Relaxed structures from a DFT study of N on O's site in HfZrO4 (Pc)

They can include metastable forms and reference structures, such as a clean host or a free molecule. Learned potentials proposed many of the starting structures, and made any amorphous part.

A periodic cell (Hf24NO95Zr24, charge -1), relaxed in DD-r2SCAN (20.5% exact exchange):
144
Lattice="-5.2573 -10.0683 5.0593 -5.2122 5.0342 -10.1186 5.2723 -5.0342 -10.1186" pbc="T T T"
Zr -0.101 -1.174 -17.7
O -1.355 -4.832 -16.427
O -1.353 0.189 -16.433
O -0.666 -2.176 -15.882
Hf -2.403 -6.203 -15.181
Hf 0.213 -3.864 -15.17
Hf -2.405 -1.168 -15.174
O -3.792 -5.221 -13.938
O -1.17 -4.849 -13.913
O -3.781 -0.182 -13.915
O -1.168 0.184 -13.917
O -4.518 -7.91 -13.362
O -1.901 -7.195 -13.367
O -4.516 -2.87 -13.383
O 0.725 -2.877 -13.359
O -1.89 -2.161 -13.371
Zr -5.366 -6.21 -12.652
Zr -2.745 -3.858 -12.652
Zr -2.743 -8.884 -12.633
Zr -0.132 -6.218 -12.628
Zr 2.498 -3.859 -12.644
Zr -0.122 -1.177 -12.642
Zr -2.735 1.19 -12.646
O -3.989 -10.254 -11.371
O -1.369 -9.886 -11.374
O -3.985 -5.217 -11.425
O 1.256 -5.224 -11.372
O -1.37 -4.833 -11.368
O 3.878 -4.844 -11.374
O -3.99 -0.173 -11.375
O -1.37 0.186 -11.375
O -3.319 -2.832 -10.865
O -3.309 -7.889 -10.816
O -5.931 -7.215 -10.829
O -0.673 -7.221 -10.836
O 1.939 -2.858 -10.825
O -5.933 -2.17 -10.815
O -0.681 -2.178 -10.827
O -3.304 2.191 -10.828
Hf -2.419 -11.239 -10.114
Hf -5.038 -8.89 -10.105
Hf 0.197 -8.892 -10.115
Hf -2.457 -6.173 -10.086
Hf 2.827 -6.202 -10.113
Hf -5.011 -3.907 -10.092
Hf 0.198 -3.867 -10.114
Hf -2.423 -1.178 -10.113
Hf -5.036 1.176 -10.117
O -3.802 -10.269 -8.857
O -1.179 -9.891 -8.86
O 1.452 -5.22 -8.855
O -1.15 -4.865 -8.852
O -6.484 -4.808 -8.866
O 4.067 -4.846 -8.857
O -3.796 -0.168 -8.86
O -6.422 0.197 -8.857
O -1.18 0.192 -8.855
N -3.832 -5.222 -8.848
O -1.911 -12.233 -8.302
O -4.544 -7.946 -8.273
O 0.72 -7.91 -8.306
O -7.144 -7.189 -8.319
O -1.888 -7.224 -8.3
O 3.337 -7.191 -8.301
O 0.716 -2.875 -8.305
O -4.531 -2.817 -8.317
O -1.903 -2.172 -8.326
O -7.171 -2.137 -8.28
O -4.53 2.167 -8.301
Zr -0.133 -11.248 -7.588
Zr -2.762 -8.889 -7.583
Zr 2.487 -8.891 -7.591
Zr -5.342 -6.169 -7.624
Zr -0.136 -6.219 -7.58
Zr -8.003 -3.857 -7.592
Zr -2.788 -3.898 -7.604
Zr 2.486 -3.855 -7.582
Zr -5.378 -1.168 -7.583
Zr -0.149 -1.189 -7.59
Zr -2.754 1.183 -7.584
O -4.004 -10.262 -6.312
O 1.241 -10.256 -6.325
O -1.38 -9.886 -6.319
O -9.239 -5.219 -6.319
O -4.003 -5.226 -6.266
O 1.24 -5.223 -6.314
O -1.381 -4.856 -6.311
O -6.612 -4.833 -6.322
O -4.005 -0.18 -6.315
O -1.388 0.182 -6.316
O -0.697 -12.248 -5.763
O -3.31 -7.898 -5.751
O 1.921 -7.886 -5.773
O -0.701 -7.217 -5.761
O -8.564 -2.853 -5.763
O 1.915 -2.856 -5.767
O -3.336 -2.849 -5.751
O -5.942 -2.169 -5.759
O -0.703 -2.182 -5.762
O -3.323 2.18 -5.761
O -5.936 -7.21 -5.741
Hf 0.193 -13.933 -5.056
Hf -2.439 -11.238 -5.059
Hf -5.057 -8.89 -5.058
Hf 0.187 -8.901 -5.065
Hf -7.656 -6.199 -5.063
Hf 0.181 -3.872 -5.055
Hf -2.443 -1.179 -5.057
Hf -2.434 -6.203 -5.047
Hf -5.054 -3.856 -5.046
O -3.818 -10.26 -3.795
O -1.199 -9.88 -3.804
O -9.053 -5.218 -3.797
O -3.814 -5.221 -3.776
O -1.192 -4.854 -3.788
O -6.437 -4.844 -3.793
O -3.822 -0.189 -3.796
O -1.205 0.188 -3.797
O -1.928 -12.231 -3.25
O -4.548 -7.911 -3.236
O -7.169 -7.188 -3.238
O -1.928 -7.197 -3.232
O -4.547 -2.874 -3.229
O 0.695 -2.873 -3.244
O -1.925 -2.161 -3.24
Zr -2.773 -8.895 -2.521
Zr -5.39 -6.211 -2.522
Zr -0.148 -6.227 -2.502
Zr -2.77 -3.857 -2.515
Zr -0.151 -1.177 -2.527
O -4.025 -10.259 -1.259
O -1.398 -9.894 -1.265
O -4.02 -5.222 -1.248
O -1.397 -4.838 -1.25
O -3.34 -7.895 -0.698
O -5.96 -7.219 -0.707
O -3.326 -2.857 -0.696
O -0.709 -2.173 -0.704
Hf -2.456 -11.237 0.001
Hf -5.077 -8.906 0
Hf -2.442 -6.212 0.006
O -3.855 -10.266 1.259
O -3.833 -5.222 1.262
O -4.568 -7.914 1.812

A periodic cell (Hf24NO95Zr24, charge +2, net moment 1 μB), relaxed in r2SCAN:
144
Lattice="-5.2808 -10.1022 5.078 -5.2348 5.0511 -10.1561 5.2962 -5.0511 -10.1561" pbc="T T T"
Zr -0.09 -1.173 -17.752
O -1.358 -4.829 -16.489
O -1.394 0.167 -16.468
O -0.657 -2.148 -15.916
Hf -2.414 -6.223 -15.252
Hf 0.223 -3.848 -15.25
Hf -2.448 -1.198 -15.223
O -1.163 -4.843 -13.98
O -3.808 -0.193 -13.958
O -3.784 -5.246 -13.948
O -1.193 0.157 -13.935
O -1.835 -7.235 -13.497
O -4.455 -7.941 -13.398
O -4.525 -2.89 -13.406
O 0.733 -2.901 -13.409
O -1.907 -2.185 -13.404
Zr -2.653 -8.997 -12.848
Zr -0.092 -6.176 -12.784
Zr -5.359 -6.25 -12.7
Zr -2.752 -3.87 -12.676
Zr 2.53 -3.866 -12.684
Zr -0.114 -1.221 -12.661
Zr -2.774 1.175 -12.677
O -1.323 -9.985 -11.458
O -3.978 -10.069 -11.409
O 1.241 -5.27 -11.41
O -1.329 -4.887 -11.398
O 3.88 -4.865 -11.394
O -4.016 -0.207 -11.407
O -1.383 0.178 -11.41
O -3.994 -5.269 -11.35
N -2.377 -7.743 -11.038
O -1.021 -7.445 -10.895
O -5.84 -7.281 -10.887
O 1.953 -2.857 -10.876
O -5.949 -2.188 -10.876
O -3.35 2.185 -10.883
O -3.299 -2.896 -10.833
O -0.684 -2.193 -10.849
Hf -2.417 -11.263 -10.157
Hf 0.246 -3.859 -10.15
Hf -5.078 1.166 -10.152
Hf 0.268 -9.069 -10.132
Hf -5.192 -9.01 -10.082
Hf 2.833 -6.232 -10.141
Hf -5.079 -3.845 -10.13
Hf -2.437 -1.169 -10.147
Hf -2.461 -5.939 -9.967
O -3.837 -10.29 -8.891
O -1.201 -9.901 -8.89
O 1.458 -5.236 -8.881
O -6.432 -4.878 -8.88
O 4.096 -4.862 -8.867
O -3.816 -0.168 -8.893
O -6.47 0.196 -8.891
O -1.177 0.193 -8.893
O -3.838 -5.121 -8.784
O -1.146 -4.791 -8.842
O -4.458 -7.853 -8.5
O 0.707 -7.936 -8.375
O -7.135 -7.264 -8.365
O -1.927 -12.266 -8.344
O -1.916 -7.155 -8.3
O 3.355 -7.212 -8.323
O 0.742 -2.863 -8.34
O -4.553 -2.824 -8.329
O -7.183 -2.17 -8.342
O -1.921 -2.128 -8.316
O -4.566 2.17 -8.332
Zr -0.144 -11.308 -7.595
Zr -2.762 -8.902 -7.617
Zr 2.495 -8.914 -7.615
Zr -5.393 -6.231 -7.593
Zr -0.119 -6.247 -7.576
Zr -8.032 -3.869 -7.613
Zr 2.502 -3.862 -7.608
Zr -0.118 -1.166 -7.619
Zr -5.402 -1.149 -7.61
Zr -2.764 1.19 -7.626
Zr -2.761 -3.767 -7.51
O -4.02 -10.28 -6.345
O 1.241 -10.293 -6.335
O -1.392 -9.913 -6.335
O -9.301 -5.241 -6.338
O -4.041 -5.216 -6.294
O 1.233 -5.231 -6.32
O -6.666 -4.876 -6.343
O -1.398 -4.864 -6.312
O -4.007 -0.16 -6.33
O -1.374 0.212 -6.333
O -0.697 -12.3 -5.784
O -3.36 -7.888 -5.834
O 1.92 -7.911 -5.806
O -5.979 -7.274 -5.827
O -0.701 -7.247 -5.769
O -8.594 -2.875 -5.775
O 1.958 -2.861 -5.777
O -5.965 -2.173 -5.809
O -0.712 -2.196 -5.804
O -3.362 2.263 -5.829
O -3.347 -2.828 -5.742
Hf 0.191 -13.989 -5.067
Hf -2.432 -11.27 -5.071
Hf -5.075 -8.946 -5.081
Hf 0.186 -8.937 -5.066
Hf -7.712 -6.26 -5.11
Hf -2.454 -6.222 -5.07
Hf -5.088 -3.857 -5.071
Hf 0.188 -3.868 -5.07
Hf -2.416 -1.14 -5.075
O -6.445 -4.903 -3.851
O -3.815 -10.297 -3.819
O -1.188 -9.919 -3.81
O -9.109 -5.309 -3.835
O -3.826 -5.229 -3.793
O -1.2 -4.851 -3.806
O -3.834 -0.184 -3.817
O -1.192 0.191 -3.802
O -1.895 -12.28 -3.263
O -4.547 -7.959 -3.274
O -7.182 -7.229 -3.285
O -1.934 -7.224 -3.261
O 0.7 -2.88 -3.259
O -1.94 -2.159 -3.262
O -4.578 -2.878 -3.244
Zr -0.156 -6.227 -2.551
Zr -2.761 -8.937 -2.531
Zr -5.387 -6.278 -2.543
Zr -2.78 -3.86 -2.539
Zr -0.154 -1.188 -2.526
O -4.021 -10.304 -1.259
O -1.381 -9.937 -1.251
O -3.992 -5.29 -1.254
O -1.408 -4.856 -1.254
O -3.335 -7.935 -0.705
O -5.971 -7.254 -0.694
O -3.478 -2.826 -0.716
O -0.766 -2.214 -0.718
Hf -2.434 -11.282 0.008
Hf -5.072 -8.937 0.003
Hf -2.436 -6.252 -0.006
O -3.822 -10.309 1.263
O -3.861 -5.266 1.264
O -4.587 -7.948 1.832

A periodic cell (Hf24NO95Zr24, charge +1), relaxed in r2SCAN:
144
Lattice="-5.2808 -10.1022 5.078 -5.2348 5.0511 -10.1561 5.2962 -5.0511 -10.1561" pbc="T T T"
Zr -0.087 -1.172 -17.745
O -1.356 -4.831 -16.497
O -1.396 0.169 -16.467
O -0.658 -2.155 -15.914
Hf -2.414 -6.217 -15.268
Hf 0.218 -3.869 -15.234
Hf -2.448 -1.199 -15.227
O -3.796 -5.244 -13.965
O -1.172 -4.861 -13.974
O -3.808 -0.193 -13.959
O -1.195 0.162 -13.938
O -1.861 -7.241 -13.539
O -4.464 -7.936 -13.39
O -4.537 -2.885 -13.413
O 0.727 -2.892 -13.407
O -1.908 -2.175 -13.405
Zr -2.643 -8.963 -12.792
Zr -5.359 -6.246 -12.706
Zr -0.161 -6.239 -12.717
Zr -2.762 -3.862 -12.698
Zr 2.517 -3.881 -12.687
Zr -0.113 -1.213 -12.66
Zr -2.776 1.181 -12.679
O -1.36 -10.031 -11.454
O -4.001 -10.085 -11.404
O -3.983 -5.261 -11.378
O 1.232 -5.263 -11.405
O 3.878 -4.863 -11.392
O -1.344 -4.796 -11.406
O -4.023 -0.193 -11.409
O -1.388 0.189 -11.41
O -2.499 -7.8 -10.979
N -1.005 -7.421 -10.937
O -5.829 -7.272 -10.878
O -3.314 -2.87 -10.854
O 1.951 -2.853 -10.873
O -5.957 -2.189 -10.875
O -3.348 2.197 -10.885
O -0.674 -2.165 -10.835
Hf 0.208 -9.01 -10.152
Hf 0.24 -3.853 -10.155
Hf -5.079 1.173 -10.154
Hf -2.428 -11.278 -10.147
Hf -5.185 -9.008 -10.078
Hf 2.827 -6.228 -10.144
Hf -2.414 -5.99 -10.051
Hf -5.068 -3.853 -10.143
Hf -2.436 -1.167 -10.149
O -3.841 -10.296 -8.888
O -1.206 -9.909 -8.887
O 1.459 -5.233 -8.881
O -6.431 -4.873 -8.884
O 4.102 -4.863 -8.865
O -1.151 -4.808 -8.864
O -3.816 -0.167 -8.894
O -6.466 0.196 -8.896
O -1.18 0.192 -8.889
O -3.828 -5.158 -8.822
O -4.483 -7.88 -8.462
O 0.703 -7.943 -8.352
O -7.14 -7.259 -8.366
O -7.185 -2.171 -8.35
O -1.925 -12.277 -8.339
O 3.351 -7.212 -8.325
O -1.939 -7.142 -8.255
O 0.736 -2.869 -8.329
O -4.551 -2.839 -8.345
O -1.922 -2.142 -8.325
O -4.562 2.18 -8.343
Zr -0.139 -11.303 -7.607
Zr -2.761 -8.894 -7.62
Zr 2.488 -8.919 -7.627
Zr -5.388 -6.227 -7.606
Zr -0.13 -6.247 -7.592
Zr -8.032 -3.865 -7.613
Zr 2.501 -3.865 -7.608
Zr -2.765 -3.804 -7.55
Zr -5.403 -1.159 -7.621
Zr -0.127 -1.172 -7.615
Zr -2.767 1.189 -7.622
O -4.021 -10.276 -6.342
O 1.237 -10.29 -6.341
O -1.391 -9.911 -6.337
O -9.304 -5.239 -6.329
O -4.037 -5.22 -6.311
O 1.231 -5.234 -6.324
O -6.666 -4.876 -6.342
O -1.395 -4.855 -6.32
O -4.019 -0.167 -6.335
O -1.388 0.199 -6.33
O -0.694 -12.294 -5.776
O -3.353 -7.897 -5.809
O 1.924 -7.918 -5.797
O -5.973 -7.264 -5.821
O -0.696 -7.238 -5.762
O -8.604 -2.865 -5.795
O 1.964 -2.864 -5.774
O -3.343 -2.836 -5.773
O -5.972 -2.184 -5.836
O -0.702 -2.191 -5.794
O -3.371 2.253 -5.832
Hf 0.198 -13.98 -5.059
Hf -2.433 -11.268 -5.075
Hf -5.078 -8.94 -5.077
Hf 0.181 -8.935 -5.076
Hf -7.71 -6.248 -5.098
Hf -2.45 -6.221 -5.078
Hf -5.084 -3.855 -5.082
Hf 0.186 -3.871 -5.074
Hf -2.435 -1.152 -5.069
O -3.82 -10.301 -3.816
O -1.195 -9.914 -3.812
O -9.082 -5.275 -3.815
O -3.828 -5.238 -3.803
O -6.443 -4.885 -3.834
O -1.202 -4.851 -3.809
O -3.821 -0.169 -3.821
O -1.185 0.184 -3.8
O -1.901 -12.279 -3.259
O -4.555 -7.964 -3.264
O -7.183 -7.235 -3.291
O -1.941 -7.22 -3.26
O -4.559 -2.867 -3.289
O 0.699 -2.879 -3.26
O -1.937 -2.164 -3.26
Zr -2.768 -8.934 -2.533
Zr -5.395 -6.273 -2.536
Zr -0.163 -6.228 -2.545
Zr -2.794 -3.861 -2.543
Zr -0.154 -1.187 -2.524
O -4.023 -10.305 -1.258
O -1.382 -9.938 -1.255
O -4.021 -5.268 -1.26
O -1.421 -4.854 -1.256
O -3.343 -7.929 -0.71
O -5.98 -7.275 -0.694
O -3.472 -2.818 -0.722
O -0.765 -2.21 -0.718
Hf -2.434 -11.281 0.007
Hf -5.078 -8.944 0.003
Hf -2.458 -6.239 -0.006
O -3.817 -10.311 1.267
O -3.856 -5.272 1.273
O -4.587 -7.952 1.826

A periodic cell (Hf24NO95Zr24, charge -1), relaxed in r2SCAN:
144
Lattice="-5.2808 -10.1022 5.078 -5.2348 5.0511 -10.1561 5.2962 -5.0511 -10.1561" pbc="T T T"
Zr -0.099 -1.178 -17.768
O -1.363 -4.848 -16.484
O -1.361 0.19 -16.49
O -0.668 -2.186 -15.938
Hf -2.411 -6.224 -15.24
Hf 0.216 -3.877 -15.229
Hf -2.414 -1.172 -15.232
O -3.803 -5.241 -13.989
O -1.169 -4.863 -13.964
O -3.792 -0.184 -13.966
O -1.167 0.187 -13.968
O -4.541 -7.939 -13.412
O -1.912 -7.216 -13.417
O -4.539 -2.883 -13.433
O 0.725 -2.889 -13.409
O -1.902 -2.166 -13.421
Zr -2.753 -8.914 -12.683
Zr -5.388 -6.231 -12.702
Zr -0.131 -6.239 -12.676
Zr -2.755 -3.872 -12.702
Zr 2.51 -3.872 -12.693
Zr -0.121 -1.18 -12.692
Zr -2.745 1.195 -12.695
O -4.005 -5.235 -11.464
O -4.01 -10.288 -11.409
O -1.378 -9.919 -11.413
O 1.259 -5.241 -11.41
O 3.892 -4.86 -11.413
O -1.38 -4.848 -11.407
O -4.011 -0.173 -11.414
O -1.379 0.188 -11.413
O -3.323 -7.913 -10.854
O -5.956 -7.242 -10.867
O -0.676 -7.247 -10.873
O 1.947 -2.864 -10.863
O -3.333 -2.839 -10.903
O -5.958 -2.18 -10.852
O -0.684 -2.189 -10.865
O -3.318 2.201 -10.866
Hf -2.428 -11.277 -10.154
Hf 0.2 -8.922 -10.155
Hf 2.841 -6.224 -10.153
Hf 0.201 -3.88 -10.154
Hf -2.432 -1.183 -10.153
Hf -5.057 1.18 -10.156
Hf -5.059 -8.919 -10.145
Hf -2.466 -6.194 -10.126
Hf -5.031 -3.921 -10.132
O -3.814 -10.305 -8.889
O -1.179 -9.921 -8.893
N -3.845 -5.242 -8.882
O 1.463 -5.241 -8.887
O -1.152 -4.879 -8.885
O 4.09 -4.86 -8.889
O -6.508 -4.821 -8.899
O -3.807 -0.172 -8.892
O -6.445 0.201 -8.889
O -1.18 0.195 -8.887
O -7.179 -7.211 -8.351
O -1.915 -2.177 -8.357
O -1.923 -12.271 -8.333
O -4.567 -7.973 -8.306
O 0.72 -7.939 -8.338
O -1.9 -7.245 -8.33
O 3.348 -7.213 -8.333
O 0.715 -2.888 -8.337
O -4.554 -2.83 -8.349
O -7.205 -2.142 -8.312
O -4.553 2.172 -8.333
Zr -5.364 -6.188 -7.656
Zr -0.132 -11.286 -7.618
Zr -2.773 -8.919 -7.613
Zr 2.499 -8.921 -7.621
Zr -0.135 -6.24 -7.61
Zr -8.037 -3.87 -7.623
Zr -2.799 -3.911 -7.634
Zr 2.499 -3.868 -7.612
Zr -5.4 -1.172 -7.614
Zr -0.149 -1.194 -7.621
Zr -2.765 1.187 -7.614
O -4.025 -10.297 -6.332
O 1.244 -10.291 -6.346
O -1.389 -9.919 -6.339
O -9.283 -5.237 -6.339
O -4.024 -5.244 -6.288
O 1.242 -5.242 -6.334
O -1.39 -4.871 -6.331
O -6.644 -4.849 -6.342
O -4.026 -0.181 -6.335
O -1.397 0.184 -6.335
O -0.7 -12.292 -5.782
O -3.325 -7.921 -5.77
O 1.929 -7.91 -5.792
O -5.963 -7.237 -5.76
O -0.704 -7.244 -5.78
O -8.602 -2.86 -5.782
O -3.351 -2.856 -5.77
O 1.923 -2.863 -5.787
O -5.968 -2.18 -5.778
O -0.706 -2.192 -5.781
O -3.337 2.191 -5.78
Hf 0.195 -13.979 -5.077
Hf -2.448 -11.276 -5.081
Hf -5.079 -8.919 -5.079
Hf 0.189 -8.931 -5.086
Hf -7.688 -6.221 -5.085
Hf -2.443 -6.224 -5.068
Hf -5.075 -3.868 -5.068
Hf 0.183 -3.886 -5.076
Hf -2.452 -1.183 -5.078
O -3.83 -10.297 -3.809
O -1.2 -9.91 -3.818
O -9.088 -5.238 -3.811
O -3.826 -5.241 -3.79
O -6.46 -4.858 -3.807
O -1.192 -4.869 -3.801
O -3.833 -0.193 -3.81
O -1.205 0.191 -3.81
O -1.94 -12.27 -3.263
O -7.205 -7.21 -3.25
O 0.694 -2.884 -3.257
O -1.938 -2.166 -3.253
O -4.571 -7.94 -3.248
O -1.94 -7.219 -3.244
O -4.571 -2.886 -3.242
Zr -2.784 -8.925 -2.533
Zr -5.413 -6.232 -2.534
Zr -0.147 -6.249 -2.513
Zr -2.781 -3.87 -2.527
Zr -0.15 -1.181 -2.539
O -4.046 -10.294 -1.26
O -1.407 -9.927 -1.266
O -1.407 -4.853 -1.25
O -4.041 -5.24 -1.25
O -3.355 -7.919 -0.698
O -5.986 -7.246 -0.707
O -3.341 -2.863 -0.697
O -0.713 -2.183 -0.704
Hf -2.466 -11.275 -0.002
Hf -5.099 -8.936 -0.003
Hf -2.451 -6.234 0.004
O -3.867 -10.303 1.264
O -3.845 -5.243 1.267
O -4.592 -7.943 1.818
